Relaxed structures: Pm-3m RbGeI3(110) on Immm RbO(001)

1 cell of RbGeI3(110) on 2 of RbO(001), with [001] along [010]; the film is strained by +2.1% and +0.5% in the plane and −0.4% along its normal. The learned potential PET-MAD placed the film on the substrate, for up to three pairs of terminations. DFT then relaxed up to 6 Å on each side of the interface, with the rest of the substrate held and the rest of the film rigid, and the same atoms of each slab alone.

The strained slab of Pm-3m RbGeI3(110) alone (6 Ge, 18 I and 6 Rb atoms), relaxed in r2SCAN+rVV10:
30
Lattice="0 5.951 0 -8.2801 0 0 0 0 38.4" pbc="T T F"
I -0.68 0.147 7.327
Ge -2.982 0.191 8.736
I -3.413 2.936 8.817
Rb -7.774 3.068 9.345
I -5.9 0.04 10.797
I -1.858 0.029 11.246
Ge -7.671 0.04 13.052
I -7.671 3.015 13.052
Rb -3.531 3.015 13.052
I -5.601 0.04 15.102
I -1.461 0.04 15.102
Ge -3.531 0.04 17.153
Rb -7.671 3.015 17.153
I -3.531 3.015 17.153
I -5.601 0.04 19.203
I -1.461 0.04 19.203
Ge -7.671 0.04 21.254
I -7.671 3.015 21.254
Rb -3.531 3.015 21.254
I -5.601 0.04 23.304
I -1.461 0.04 23.304
Ge -3.531 0.04 25.355
Rb -7.671 3.015 25.355
I -3.531 3.015 25.355
I -5.992 0.038 27.16
I -1.729 0.04 27.605
Rb -3.592 3.052 29.053
I -7.537 2.924 29.597
Ge -7.099 0.193 29.692
I -4.768 0.134 31.078
